Relaxed structures from a DFT study of the L12 Al3Sc(111) / 8.1 F atoms per nm² / L12 Al3Sc(111) junction

They can include metastable forms and reference structures, such as a clean host or a free molecule. Learned potentials proposed many of the starting structures, and made any amorphous part.

The stack (Al96F7Sc32), relaxed in r2SCAN under constraints:
135
Lattice="10.0101 0 0 -5.005 8.669 0 0 0 38" pbc="T T F"
Al 1.668 0 6.5
Sc 6.673 0 6.5
Al -0.834 1.445 6.5
Al 4.171 1.445 6.5
Sc 1.668 2.89 6.5
Al 6.673 2.89 6.5
Al -0.834 4.335 6.5
Al 4.171 4.335 6.5
Sc -3.337 5.779 6.5
Al 1.668 5.779 6.5
Al -0.834 7.224 6.5
Al 4.171 7.224 6.5
Sc 3.337 0 8.859
Al 8.342 0 8.859
Al 0.834 1.445 8.859
Al 5.839 1.445 8.859
Sc -1.668 2.89 8.859
Al 3.337 2.89 8.859
Al 0.834 4.335 8.859
Al 5.839 4.335 8.859
Al -1.668 5.779 8.859
Sc 3.337 5.779 8.859
Al -4.171 7.224 8.859
Al 0.834 7.224 8.859
Al 4.997 0.006 11.22
Al 2.495 1.452 11.236
Al 7.516 1.456 11.218
Al -0.012 2.891 11.245
Sc 5.01 2.901 11.217
Al -2.493 4.337 11.228
Al 2.502 4.329 11.239
Al 4.998 5.782 11.232
Al -2.5 7.234 11.249
Al 2.507 7.215 11.211
Sc 10.007 0.001 11.261
Sc 0.003 5.787 11.262
Al 4.155 1.411 13.53
Al 9.158 1.453 13.611
Al 6.682 2.9 13.556
Al -0.856 4.328 13.604
Al 4.174 4.286 13.604
Al 1.699 5.758 13.579
Sc 6.657 5.75 13.598
Al 4.164 7.189 13.59
Sc 1.695 8.647 13.558
Sc 1.629 2.894 13.651
Al -0.845 7.264 13.696
Al -3.282 8.659 13.702
Al 5.941 1.445 15.746
Al 5.66 7.261 15.847
Al 0.774 1.301 15.924
Al 3.298 2.94 15.898
Al -1.619 5.834 15.89
Al 0.885 7.181 15.874
Sc -1.67 2.909 16.032
Al 5.796 4.258 16.012
Sc 3.32 5.733 15.988
Al 3.335 8.652 16.038
Al 0.744 4.463 16.104
F 4.181 1.34 16.507
F -1.952 7.115 17.228
F 0.372 8.105 17.331
F 1.93 0.943 17.503
Sc 3.702 0.24 18.284
Al 6.664 2.823 18.366
Al -0.862 4.29 18.434
Al 4.044 4.335 18.389
Sc 6.577 5.77 18.411
Al 3.979 7.248 18.39
Al 8.927 1.357 18.474
Sc 1.57 2.842 18.488
Al 1.68 5.714 18.459
F 5.317 1.573 18.699
F -2.82 7.734 19.348
F -0.375 7.697 19.645
Al -0.071 2.805 20.819
Sc 4.92 2.838 20.777
Al 7.427 4.273 20.776
Sc -0.069 5.686 20.841
Al 4.899 5.733 20.819
Al 2.453 7.184 20.822
Sc 4.93 8.624 20.844
Al 7.436 1.34 20.855
Al 2.431 4.287 20.853
Al 2.451 1.474 20.957
Al -2.682 7.041 21.092
Al 0.073 8.642 21.162
Al 0.759 1.394 23.245
Al 3.28 2.845 23.226
Sc 8.296 2.845 23.221
Al 0.781 4.279 23.232
Al 5.781 4.301 23.191
Al 3.259 8.617 23.219
Al 5.765 1.479 23.296
Al -1.7 5.697 23.278
Sc 3.275 5.717 23.251
Al 0.771 7.13 23.259
Al 5.72 7.192 23.271
Sc -1.753 8.6 23.284
Al 4.108 1.399 25.623
Al 9.11 1.389 25.61
Sc 1.606 2.838 25.597
Al 6.613 2.844 25.619
Al -0.898 4.276 25.62
Al 4.116 4.275 25.613
Al 1.605 5.718 25.623
Sc 6.604 5.727 25.6
Al -0.895 7.161 25.623
Al 4.099 7.172 25.624
Al -3.411 8.618 25.626
Sc 1.603 8.614 25.595
Al 2.435 1.393 27.987
Al 7.44 1.393 27.987
Al -0.067 2.838 27.987
Sc 4.938 2.838 27.987
Al 2.435 4.283 27.987
Al 7.44 4.283 27.987
Sc -0.067 5.728 27.987
Al 4.938 5.728 27.987
Al -2.57 7.173 27.987
Al 2.435 7.173 27.987
Al -0.067 8.618 27.987
Sc 4.938 8.618 27.987
Al 0.767 1.393 30.346
Al 5.772 1.393 30.346
Al 3.269 2.838 30.346
Sc 8.274 2.838 30.346
Al 0.767 4.283 30.346
Al 5.772 4.283 30.346
Al -1.736 5.728 30.346
Sc 3.269 5.728 30.346
Al 0.767 7.173 30.346
Al 5.772 7.173 30.346
Sc -1.736 8.618 30.346
Al 3.269 8.618 30.346

The stack (Al93F7Sc31), relaxed in r2SCAN under constraints:
131
Lattice="10.0101 0 0 -5.005 8.669 0 0 0 38" pbc="T T F"
Al 1.668 0 6.5
Sc 6.673 0 6.5
Al -0.834 1.445 6.5
Al 4.171 1.445 6.5
Sc 1.668 2.89 6.5
Al 6.673 2.89 6.5
Al -0.834 4.335 6.5
Al 4.171 4.335 6.5
Sc -3.337 5.779 6.5
Al 1.668 5.779 6.5
Al -0.834 7.224 6.5
Al 4.171 7.224 6.5
Sc 3.337 0 8.859
Al 8.342 0 8.859
Al 0.834 1.445 8.859
Al 5.839 1.445 8.859
Sc -1.668 2.89 8.859
Al 3.337 2.89 8.859
Al 0.834 4.335 8.859
Al 5.839 4.335 8.859
Al -1.668 5.779 8.859
Sc 3.337 5.779 8.859
Al -4.171 7.224 8.859
Al 0.834 7.224 8.859
Al 2.487 1.44 11.229
Al 7.515 1.436 11.211
Al -0.028 2.885 11.218
Sc 4.995 2.864 11.229
Al -2.503 4.337 11.228
Al 2.496 4.34 11.208
Al 5.009 5.778 11.225
Al 2.514 7.193 11.233
Al 0.005 8.652 11.238
Sc 0.002 5.778 11.28
Al -2.495 7.233 11.25
Sc 5.001 8.661 11.276
Al 6.72 2.882 13.484
Al 4.135 4.363 13.467
Al 9.136 1.443 13.637
Sc 1.596 2.924 13.552
Al -0.869 4.366 13.648
Sc -3.326 5.792 13.629
Sc 1.725 8.627 13.575
Al 1.735 0.055 13.676
Al 4.157 1.438 13.728
Al 1.7 5.756 13.683
Al 4.22 7.194 13.686
Al -0.817 7.293 13.708
F 4.342 1.736 15.5
Al 0.745 1.459 15.885
Sc 8.161 2.904 16.02
Al 0.786 4.363 15.979
Al -1.584 5.857 15.963
Al 0.879 7.21 15.99
Al -4.073 7.421 15.973
Al 3.368 8.59 16.003
Sc 3.618 5.499 16.096
F 5.36 4.356 16.493
F 6.541 2.115 16.958
F 3.11 3.707 17.163
Sc 4.62 2.419 17.345
F 3.116 1.064 17.707
Sc 6.492 5.471 18.13
Al 1.722 0.04 18.217
Al -0.791 7.02 18.226
Al -0.593 1.503 18.288
Al -0.737 4.325 18.327
Al 1.72 6.062 18.336
Al 4.205 7.331 18.33
F 5.361 3.705 18.725
F 5.161 1.302 19.146
Al -2.313 7.447 20.523
Al 5.248 0.145 20.598
Al 0.191 3.072 20.628
Al 2.662 4.509 20.642
Al 2.641 7.482 20.634
Sc 0.183 0.183 20.685
Al 7.76 1.642 20.74
Sc 5.206 3.105 20.698
Al -2.317 4.54 20.715
Sc 0.171 5.951 20.697
Al 5.169 6.007 20.712
Al 2.576 1.746 20.773
Sc 3.538 0.205 23.013
Al 8.53 0.215 23.048
Al 6.037 1.631 23.027
Al 1.041 4.506 23.032
Al -1.491 5.987 23.031
Al -3.979 7.42 23.027
Al 1.018 7.408 23.047
Al 1.021 1.647 23.059
Sc -1.48 3.111 23.101
Al 3.525 3.099 23.095
Al 6.021 4.531 23.079
Sc 3.52 5.986 23.058
Al 1.858 0.211 25.422
Sc 6.855 0.203 25.403
Al -0.653 1.646 25.436
Al 4.356 1.659 25.419
Sc 1.841 3.096 25.424
Al 6.845 3.097 25.437
Al -0.648 4.549 25.434
Al 4.353 4.538 25.436
Sc -3.149 5.993 25.405
Al 1.846 5.984 25.424
Al -0.651 7.439 25.426
Al 4.359 7.43 25.426
Sc 0.182 0.205 27.797
Al 5.187 0.205 27.797
Al 2.684 1.65 27.797
Al 7.689 1.65 27.797
Al 0.182 3.095 27.797
Sc 5.187 3.095 27.797
Al -2.321 4.54 27.797
Al 2.684 4.54 27.797
Sc 0.182 5.985 27.797
Al 5.187 5.985 27.797
Al -2.321 7.429 27.797
Al 2.684 7.429 27.797
Sc 3.518 0.205 30.157
Al 8.523 0.205 30.157
Al 1.016 1.65 30.157
Al 6.021 1.65 30.157
Sc -1.487 3.095 30.157
Al 3.518 3.095 30.157
Al 1.016 4.54 30.157
Al 6.021 4.54 30.157
Al -1.487 5.985 30.157
Sc 3.518 5.985 30.157
Al -3.989 7.429 30.157
Al 1.016 7.429 30.157

The stack (Al93F7Sc31), relaxed in r2SCAN under constraints:
131
Lattice="10.0101 0 0 -5.005 8.669 0 0 0 38" pbc="T T F"
Al 1.668 0 6.5
Sc 6.673 0 6.5
Al -0.834 1.445 6.5
Al 4.171 1.445 6.5
Sc 1.668 2.89 6.5
Al 6.673 2.89 6.5
Al -0.834 4.335 6.5
Al 4.171 4.335 6.5
Sc -3.337 5.779 6.5
Al 1.668 5.779 6.5
Al -0.834 7.224 6.5
Al 4.171 7.224 6.5
Sc 3.337 0 8.859
Al 8.342 0 8.859
Al 0.834 1.445 8.859
Al 5.839 1.445 8.859
Sc -1.668 2.89 8.859
Al 3.337 2.89 8.859
Al 0.834 4.335 8.859
Al 5.839 4.335 8.859
Al -1.668 5.779 8.859
Sc 3.337 5.779 8.859
Al -4.171 7.224 8.859
Al 0.834 7.224 8.859
Al 2.5 1.436 11.24
Al 7.51 1.447 11.211
Al -0.01 2.893 11.231
Al -2.501 4.337 11.233
Al 2.502 4.335 11.227
Sc -0.002 5.785 11.247
Al 5.002 5.777 11.238
Al -2.509 7.219 11.247
Al 2.509 7.215 11.216
Al -0.018 8.665 11.236
Sc 5.004 8.667 11.237
Sc 5.001 2.882 11.251
Al 6.702 2.873 13.546
Al -0.83 1.454 13.567
Sc 1.651 2.908 13.602
Al 4.151 4.329 13.576
Al -0.833 4.384 13.608
Sc 6.649 5.729 13.646
Al 1.681 5.787 13.572
Al 4.214 7.242 13.604
Sc 1.697 8.657 13.554
Al 4.146 1.407 13.692
Al -0.849 7.261 13.686
Al -3.289 8.664 13.662
Al 5.846 1.439 15.823
Al 0.721 1.388 15.863
Sc -1.688 2.939 15.915
Sc 3.377 5.786 15.917
Al 0.809 7.191 15.916
Al 3.291 8.668 15.946
Al 3.322 2.859 15.954
Al 0.851 4.333 15.988
Al -1.581 5.928 16.009
Al -4.1 7.381 15.969
Al 5.744 4.166 16.063
F 5.091 0.136 17.046
F 2.972 1.753 17.395
Al 9.025 1.407 18.188
Al -0.687 4.413 18.241
Al 4.099 7.357 18.219
Al 6.857 2.974 18.342
Al 1.802 5.625 18.265
Sc -3.229 5.977 18.344
Al 4.259 4.618 18.375
Sc 3.778 0.421 18.71
F 5.264 1.892 18.805
F -2.846 8.028 19.195
F -0.244 7.584 19.413
F 1.486 1.818 19.803
Sc 0.425 0.066 20.443
Al 0.332 3.041 20.532
Al 7.904 1.596 20.65
Al -2.292 4.439 20.617
Sc 0.191 5.944 20.587
F 3.883 0.985 20.656
Sc 5.178 2.861 20.737
Al 2.784 4.546 20.702
Al 5.201 5.865 20.716
Al 2.779 7.354 20.652
Sc 3.695 0.255 22.78
Al -3.82 7.419 22.932
Al 1.134 7.415 22.945
Al 8.691 0.166 22.983
Al 1.145 1.582 23.022
Sc -1.321 3.077 22.997
Al 1.143 4.51 23.005
Al 6.141 4.481 23.018
Al -1.358 5.995 22.961
Al 6.205 1.621 23.055
Al 3.613 3.101 23.078
Sc 3.645 5.964 23.069
Al 2 0.179 25.347
Sc -3.02 5.959 25.348
Al -0.525 7.421 25.342
Sc 7.002 0.169 25.36
Al -0.496 1.607 25.356
Al 4.484 1.613 25.369
Sc 1.975 3.081 25.384
Al 6.988 3.06 25.368
Al -0.518 4.536 25.357
Al 4.493 4.503 25.382
Al 1.955 5.971 25.374
Al 4.517 7.425 25.364
Sc 0.318 0.182 27.742
Al 5.323 0.182 27.742
Al 2.82 1.627 27.742
Al 7.825 1.627 27.742
Al 0.318 3.071 27.742
Sc 5.323 3.071 27.742
Al -2.185 4.516 27.742
Al 2.82 4.516 27.742
Sc 0.318 5.961 27.742
Al 5.323 5.961 27.742
Al -2.185 7.406 27.742
Al 2.82 7.406 27.742
Sc 3.655 0.182 30.102
Al 8.66 0.182 30.102
Al 1.152 1.627 30.102
Al 6.157 1.627 30.102
Sc -1.351 3.071 30.102
Al 3.655 3.071 30.102
Al 1.152 4.516 30.102
Al 6.157 4.516 30.102
Al -1.351 5.961 30.102
Sc 3.655 5.961 30.102
Al -3.853 7.406 30.102
Al 1.152 7.406 30.102

The stack (Al96F7Sc32), relaxed in r2SCAN under constraints:
135
Lattice="10.0101 0 0 -5.005 8.669 0 0 0 38" pbc="T T F"
Al 1.668 0 6.5
Sc 6.673 0 6.5
Al -0.834 1.445 6.5
Al 4.171 1.445 6.5
Sc 1.668 2.89 6.5
Al 6.673 2.89 6.5
Al -0.834 4.335 6.5
Al 4.171 4.335 6.5
Sc -3.337 5.779 6.5
Al 1.668 5.779 6.5
Al -0.834 7.224 6.5
Al 4.171 7.224 6.5
Sc 3.337 0 8.859
Al 8.342 0 8.859
Al 0.834 1.445 8.859
Al 5.839 1.445 8.859
Sc -1.668 2.89 8.859
Al 3.337 2.89 8.859
Al 0.834 4.335 8.859
Al 5.839 4.335 8.859
Al -1.668 5.779 8.859
Sc 3.337 5.779 8.859
Al -4.171 7.224 8.859
Al 0.834 7.224 8.859
Al 4.995 0.008 11.225
Al 7.519 1.459 11.214
Al 0.003 2.885 11.245
Al 2.505 4.322 11.244
Al 7.511 4.325 11.219
Sc 0 5.78 11.239
Al 4.986 5.772 11.222
Al -2.502 7.232 11.228
Al 2.504 7.22 11.203
Al 2.499 1.452 11.261
Sc 5.008 2.888 11.258
Sc -5.004 8.666 11.254
Sc 6.711 0.029 13.537
Al 1.711 5.775 13.538
Sc 6.641 5.756 13.546
Al -0.837 1.467 13.586
Al 6.686 2.9 13.592
Al -0.857 4.323 13.575
Al 4.164 4.28 13.642
Al 4.14 7.191 13.565
Al -0.843 7.271 13.613
Al 4.156 1.401 13.697
Sc 1.644 2.921 13.695
Al -3.296 8.66 13.709
Al 0.876 7.166 15.723
Al -1.626 5.84 15.765
Al 5.612 7.241 15.788
Al 0.734 1.31 15.895
Al 5.854 1.529 15.898
Al 3.463 2.831 16.03
Sc -1.678 2.927 16.014
Al 5.817 4.339 16.012
Sc 3.282 5.727 16.006
Al 3.317 8.667 16.009
Al 0.694 4.515 16.094
F 0.271 8.478 16.907
F -1.959 7.163 17.034
F 1.57 0.871 17.523
Sc 3.57 0.355 17.868
Al 6.508 2.915 18.413
Sc 1.551 2.953 18.388
Al 4.146 4.379 18.403
Sc -3.41 5.919 18.399
Al 1.679 5.86 18.412
Al 3.996 7.318 18.435
Al 8.794 1.38 18.47
Al -1.029 4.139 18.481
F 0.048 6.541 18.772
F -2.493 7.764 19.225
F 4.935 0.279 19.312
F 2.95 1.603 19.388
Al 7.396 1.588 20.835
Al -0.078 2.967 20.831
Al -2.59 4.505 20.819
Al 2.421 4.481 20.823
Al 4.944 5.939 20.821
Sc 9.862 0.123 20.918
Sc 4.935 3.089 20.896
Sc -0.061 5.831 20.87
Al 2.44 7.34 20.87
Al -2.61 7.304 21.026
Al 5.118 0.078 21.079
Al 2.289 1.67 21.123
Sc 3.267 0.126 23.247
Sc -1.739 3.025 23.237
Al 0.78 4.428 23.239
Al 8.231 0.115 23.257
Al 0.701 1.534 23.339
Al 5.769 1.611 23.273
Al 3.276 3.032 23.284
Al 5.774 4.474 23.257
Al -1.72 5.886 23.288
Sc 3.283 5.889 23.26
Al 0.762 7.27 23.305
Al 5.748 7.353 23.289
Al 1.593 0.12 25.646
Sc 6.593 0.122 25.62
Al 4.098 1.573 25.636
Al 9.091 1.566 25.647
Sc 1.593 3.014 25.634
Al 6.598 3.014 25.644
Al -0.905 4.458 25.638
Al 4.102 4.457 25.646
Al 1.594 5.894 25.646
Sc 6.597 5.897 25.632
Al -0.909 7.342 25.64
Al 4.092 7.353 25.642
Al 4.927 0.119 28.012
Sc 9.932 0.119 28.012
Al 2.425 1.564 28.012
Al 7.43 1.564 28.012
Al -0.078 3.009 28.012
Sc 4.927 3.009 28.012
Al 2.425 4.454 28.012
Al 7.43 4.454 28.012
Sc -0.078 5.899 28.012
Al 4.927 5.899 28.012
Al -2.58 7.344 28.012
Al 2.425 7.344 28.012
Sc 3.259 0.119 30.372
Al 8.264 0.119 30.372
Al 0.756 1.564 30.372
Al 5.762 1.564 30.372
Al 3.259 3.009 30.372
Sc 8.264 3.009 30.372
Al 0.756 4.454 30.372
Al 5.762 4.454 30.372
Al -1.746 5.899 30.372
Sc 3.259 5.899 30.372
Al 0.756 7.344 30.372
Al 5.762 7.344 30.372

The stack (Al93F7Sc31), relaxed in r2SCAN under constraints:
131
Lattice="10.0101 0 0 -5.005 8.669 0 0 0 38" pbc="T T F"
Al 1.668 0 6.5
Sc 6.673 0 6.5
Al -0.834 1.445 6.5
Al 4.171 1.445 6.5
Sc 1.668 2.89 6.5
Al 6.673 2.89 6.5
Al -0.834 4.335 6.5
Al 4.171 4.335 6.5
Sc -3.337 5.779 6.5
Al 1.668 5.779 6.5
Al -0.834 7.224 6.5
Al 4.171 7.224 6.5
Sc 3.337 0 8.859
Al 8.342 0 8.859
Al 0.834 1.445 8.859
Al 5.839 1.445 8.859
Sc -1.668 2.89 8.859
Al 3.337 2.89 8.859
Al 0.834 4.335 8.859
Al 5.839 4.335 8.859
Al -1.668 5.779 8.859
Sc 3.337 5.779 8.859
Al -4.171 7.224 8.859
Al 0.834 7.224 8.859
Al 2.479 1.449 11.2
Al 7.516 1.413 11.203
Al -0.034 2.886 11.222
Al 2.503 4.339 11.2
Al -2.498 4.355 11.223
Al 5.019 5.788 11.214
Al -2.485 7.237 11.24
Al 2.52 7.191 11.237
Al 0.009 8.641 11.248
Sc 10.007 0 11.283
Sc 5.014 2.864 11.261
Sc 0.014 5.76 11.275
Al 4.128 4.405 13.435
Sc 1.599 2.923 13.533
Al 6.729 2.903 13.507
Al 4.076 1.398 13.593
Sc -3.303 5.834 13.618
Sc 1.734 8.615 13.585
Al 1.732 0.052 13.662
Al 9.129 1.464 13.663
Al -0.867 4.363 13.666
Al 1.729 5.752 13.698
Al -0.798 7.24 13.668
Al 4.238 7.209 13.693
F 4.588 1.235 15.321
F 6.246 3.074 15.295
Al 0.817 1.481 15.895
Al 0.859 4.377 16.004
Al -1.487 5.896 15.991
Al 1 7.173 16.019
Al -3.983 7.455 15.975
Al 3.436 8.592 15.982
Sc 8.238 2.921 16.096
Sc 3.775 5.514 16.148
F 3.388 3.484 16.398
Sc 4.916 2.37 16.974
F 5.449 4.489 17.154
F 6.822 2.019 17.4
F 3.432 1.003 17.642
Al 1.935 0.121 18.19
Sc -3.307 5.76 18.237
Al -0.411 1.518 18.299
Al -0.646 4.353 18.349
Al -0.59 7.122 18.279
Al 4.214 7.41 18.335
Al 1.817 5.875 18.358
F 4.715 2.822 18.842
Al 0.182 2.973 20.642
Al -2.3 7.35 20.589
Sc 0.197 0.076 20.675
Al 5.236 0.068 20.668
Al 7.657 1.487 20.666
Al -2.358 4.398 20.656
Al 2.636 4.395 20.7
Sc 0.153 5.842 20.729
Al 5.156 5.862 20.685
Al 2.652 7.33 20.653
Al 2.619 1.589 20.768
Sc 5.172 2.982 20.767
Al 8.508 0.094 23.043
Al -3.995 7.3 23.049
Al 1.013 7.322 23.047
Sc 3.512 0.078 23.076
Al 1.003 1.529 23.057
Al 6.017 1.519 23.101
Sc -1.508 2.983 23.078
Al 3.509 2.974 23.117
Al 1.016 4.409 23.059
Al 6.018 4.435 23.1
Al -1.509 5.861 23.059
Sc 3.516 5.862 23.085
Al 1.838 0.088 25.444
Sc 6.852 0.077 25.435
Al -0.668 1.529 25.445
Sc 1.83 2.975 25.437
Al -0.668 4.421 25.449
Sc -3.16 5.874 25.433
Al 1.838 5.862 25.447
Al -0.658 7.309 25.447
Al 4.35 7.312 25.443
Al 4.344 1.531 25.454
Al 6.837 2.974 25.453
Al 4.347 4.415 25.457
Sc 0.171 0.086 27.817
Al 5.176 0.086 27.817
Al 2.674 1.53 27.817
Al 7.679 1.53 27.817
Al 0.171 2.975 27.817
Sc 5.176 2.975 27.817
Al -2.331 4.42 27.817
Al 2.674 4.42 27.817
Sc 0.171 5.865 27.817
Al 5.176 5.865 27.817
Al -2.331 7.31 27.817
Al 2.674 7.31 27.817
Sc 3.508 0.086 30.177
Al 8.513 0.086 30.177
Al 1.005 1.53 30.177
Al 6.01 1.53 30.177
Sc -1.497 2.975 30.177
Al 3.508 2.975 30.177
Al 1.005 4.42 30.177
Al 6.01 4.42 30.177
Al -1.497 5.865 30.177
Sc 3.508 5.865 30.177
Al -4 7.31 30.177
Al 1.005 7.31 30.177

One of the parted halves (Al42F6Sc15), relaxed in r2SCAN with the first 24 atoms held:
63
Lattice="10.0101 0 0 -5.005 8.669 0 0 0 38" pbc="T T F"
Al 1.668 0 6.5
Sc 6.673 0 6.5
Al -0.834 1.445 6.5
Al 4.171 1.445 6.5
Sc 1.668 2.89 6.5
Al 6.673 2.89 6.5
Al -0.834 4.335 6.5
Al 4.171 4.335 6.5
Sc -3.337 5.779 6.5
Al 1.668 5.779 6.5
Al -0.834 7.224 6.5
Al 4.171 7.224 6.5
Sc 3.337 0 8.859
Al 8.342 0 8.859
Al 0.834 1.445 8.859
Al 5.839 1.445 8.859
Sc -1.668 2.89 8.859
Al 3.337 2.89 8.859
Al 0.834 4.335 8.859
Al 5.839 4.335 8.859
Al -1.668 5.779 8.859
Sc 3.337 5.779 8.859
Al -4.171 7.224 8.859
Al 0.834 7.224 8.859
Al 4.99 0 11.22
Al 2.492 1.454 11.238
Al 7.522 1.467 11.238
Al 0.004 2.89 11.229
Sc 5.009 2.887 11.194
Al -2.494 4.328 11.237
Al 5.01 5.772 11.223
Al -2.5 7.239 11.238
Al 2.508 7.222 11.214
Sc 10.001 0.005 11.251
Al 2.509 4.341 11.255
Sc 0.013 5.774 11.257
Sc 6.696 0.015 13.53
Al 4.133 1.417 13.58
Al 6.612 2.861 13.624
Al 4.202 4.246 13.575
Al -0.921 4.3 13.62
Sc 6.668 5.754 13.583
Al 4.201 7.13 13.602
Al -0.841 7.262 13.646
Al 1.708 0.028 13.675
Al 9.2 1.399 13.682
Sc 1.621 2.953 13.661
Al 1.677 5.813 13.67
Al 3.371 8.312 15.848
Al -1.653 5.822 15.908
Al -4.074 7.357 15.903
Al 0.632 7.506 15.89
Al 0.69 4.559 15.961
Al 1.205 1.459 16.118
Sc 8.331 2.739 16.093
Sc 3.461 5.437 16.051
Sc 4.731 2.132 16.371
F 5.028 0.158 16.969
F 2.753 1.69 17.009
F 6.61 2.465 17.117
F 4.398 3.971 17.088
F -0.087 1.934 17.302
F 1.872 4.818 17.283

One of the parted halves (Al42F5Sc15), relaxed in r2SCAN with the first 24 atoms held:
62
Lattice="10.0101 0 0 -5.005 8.669 0 0 0 38" pbc="T T F"
Al 1.668 0 6.5
Sc 6.673 0 6.5
Al -0.834 1.445 6.5
Al 4.171 1.445 6.5
Sc 1.668 2.89 6.5
Al 6.673 2.89 6.5
Al -0.834 4.335 6.5
Al 4.171 4.335 6.5
Sc -3.337 5.779 6.5
Al 1.668 5.779 6.5
Al -0.834 7.224 6.5
Al 4.171 7.224 6.5
Sc 3.337 0 8.859
Al 8.342 0 8.859
Al 0.834 1.445 8.859
Al 5.839 1.445 8.859
Sc -1.668 2.89 8.859
Al 3.337 2.89 8.859
Al 0.834 4.335 8.859
Al 5.839 4.335 8.859
Al -1.668 5.779 8.859
Sc 3.337 5.779 8.859
Al -4.171 7.224 8.859
Al 0.834 7.224 8.859
Al 2.496 1.45 11.25
Al 7.513 1.445 11.219
Al -0.011 2.889 11.223
Sc 5 2.869 11.243
Al 2.497 4.338 11.221
Al 7.51 4.323 11.225
Al 4.998 5.769 11.214
Al -2.499 7.233 11.234
Al 2.515 7.202 11.219
Al 0.005 8.662 11.235
Sc 5.002 8.666 11.237
Sc 0 5.785 11.266
Al 4.153 4.338 13.514
Sc 1.738 8.645 13.55
Al 9.166 1.438 13.612
Al 6.659 2.854 13.589
Sc 1.606 2.952 13.594
Al 1.684 5.788 13.649
Sc 6.674 5.765 13.554
Al 4.232 7.193 13.636
Al 1.707 0.045 13.68
Al -0.88 4.378 13.652
Al -0.798 7.294 13.748
Al 4.175 1.416 13.834
F 3.977 1.674 15.655
Al 0.659 1.406 15.925
Al -1.655 5.885 15.89
Al -4.046 7.34 15.904
Sc 8.181 2.859 16.006
Al 0.657 4.516 16.033
Sc 3.491 5.496 16.014
Al 3.501 8.478 15.951
Al 0.868 7.3 16.088
F 4.266 3.975 17.117
F 0.343 8.624 17.217
Sc 4.859 2.01 17.409
F 6.775 2.586 17.448
F 3.97 1.796 18.981

One of the parted halves (Al51F2Sc16), relaxed in r2SCAN with the first 24 atoms held:
69
Lattice="10.0101 0 0 -5.005 8.669 0 0 0 38" pbc="T T F"
Sc 0.149 0.265 27.815
Al 5.155 0.265 27.815
Al 2.652 1.71 27.815
Al 7.657 1.71 27.815
Al 0.149 3.155 27.815
Sc 5.154 3.155 27.815
Al -2.353 4.6 27.815
Al 2.652 4.6 27.815
Sc 0.149 6.045 27.815
Al 5.155 6.045 27.815
Al -2.353 7.489 27.815
Al 2.652 7.489 27.815
Sc 3.486 0.265 30.174
Al 8.491 0.265 30.174
Al 0.984 1.71 30.174
Al 5.989 1.71 30.174
Sc -1.519 3.155 30.174
Al 3.486 3.155 30.174
Al 0.984 4.6 30.174
Al 5.989 4.6 30.174
Al -1.519 6.045 30.174
Sc 3.486 6.045 30.174
Al -4.021 7.489 30.174
Al 0.984 7.489 30.174
F 1.166 1.341 17.266
F 5.507 3.796 18.281
Al -0.982 7.168 18.271
Al -3.338 8.527 18.271
Al -0.175 1.887 18.449
Sc 6.505 5.537 18.399
Al -0.731 4.48 18.461
Al 1.67 6.618 18.475
Al 4.184 7.479 18.485
Sc 5.186 3.232 20.273
Al 5.17 0.276 20.426
Al 2.649 1.728 20.471
Al 7.641 1.69 20.634
Al 2.63 4.637 20.584
Al -2.383 7.44 20.692
Sc 0.152 0.296 20.78
Al 0.217 3.196 20.762
Al -2.32 4.552 20.779
Sc 0.139 6.066 20.811
Al 5.07 6.072 20.767
Al 2.637 7.549 20.792
Sc 3.481 0.254 23.023
Al 5.97 1.727 22.985
Al 3.513 3.152 22.978
Al 8.467 0.289 23.079
Al 1.012 1.726 23.067
Sc -1.508 3.144 23.132
Al 1.015 4.592 23.076
Al 5.963 4.564 23.052
Al -1.541 6.03 23.078
Sc 3.475 6.052 23.135
Al -4.031 7.476 23.079
Al 0.982 7.518 23.076
Al 1.829 0.271 25.44
Sc 6.819 0.266 25.427
Al 4.326 1.722 25.41
Sc 1.825 3.155 25.42
Al 6.803 3.151 25.441
Al 4.329 4.58 25.44
Sc -3.189 6.043 25.429
Al -0.691 7.503 25.445
Al -0.682 1.708 25.458
Al -0.686 4.596 25.463
Al 1.818 6.044 25.46
Al 4.322 7.492 25.463

One of the parted halves (Al42F4Sc15), relaxed in r2SCAN with the first 24 atoms held:
61
Lattice="10.0101 0 0 -5.005 8.669 0 0 0 38" pbc="T T F"
Al 1.668 0 6.5
Sc 6.673 0 6.5
Al -0.834 1.445 6.5
Al 4.171 1.445 6.5
Sc 1.668 2.89 6.5
Al 6.673 2.89 6.5
Al -0.834 4.335 6.5
Al 4.171 4.335 6.5
Sc -3.337 5.779 6.5
Al 1.668 5.779 6.5
Al -0.834 7.224 6.5
Al 4.171 7.224 6.5
Sc 3.337 0 8.859
Al 8.342 0 8.859
Al 0.834 1.445 8.859
Al 5.839 1.445 8.859
Sc -1.668 2.89 8.859
Al 3.337 2.89 8.859
Al 0.834 4.335 8.859
Al 5.839 4.335 8.859
Al -1.668 5.779 8.859
Sc 3.337 5.779 8.859
Al -4.171 7.224 8.859
Al 0.834 7.224 8.859
Al 5.01 0 11.239
Al 2.5 1.448 11.241
Al 7.513 1.445 11.239
Al -0.001 2.889 11.232
Sc 5.008 2.895 11.192
Al -2.495 4.326 11.215
Al 2.499 4.339 11.239
Al 4.993 5.781 11.215
Al -2.494 7.238 11.23
Al 2.501 7.223 11.233
Sc 10.006 0.001 11.257
Sc 0.002 5.777 11.257
Sc 6.654 5.749 13.526
Sc 6.734 0.002 13.621
Al 4.154 1.42 13.577
Sc 1.639 2.943 13.62
Al 6.61 2.863 13.57
Al -0.896 4.349 13.649
Al 4.179 4.267 13.573
Al 1.657 5.79 13.648
Al 4.213 7.179 13.649
Al 1.691 0.032 13.721
Al -0.819 1.44 13.651
Al -0.819 7.26 13.721
Al -1.698 5.851 15.873
Al -4.099 7.235 15.87
Sc 8.111 2.808 16.003
Al 0.584 4.491 16.045
Sc 3.377 5.54 16.004
Al 3.593 8.534 16.049
Al 0.919 1.425 16.062
Al 0.765 7.296 16.06
Sc 4.519 2.056 16.387
F 5.058 0.094 16.929
F 2.55 1.541 16.926
F 6.386 2.555 17.056
F 4.015 3.92 17.06
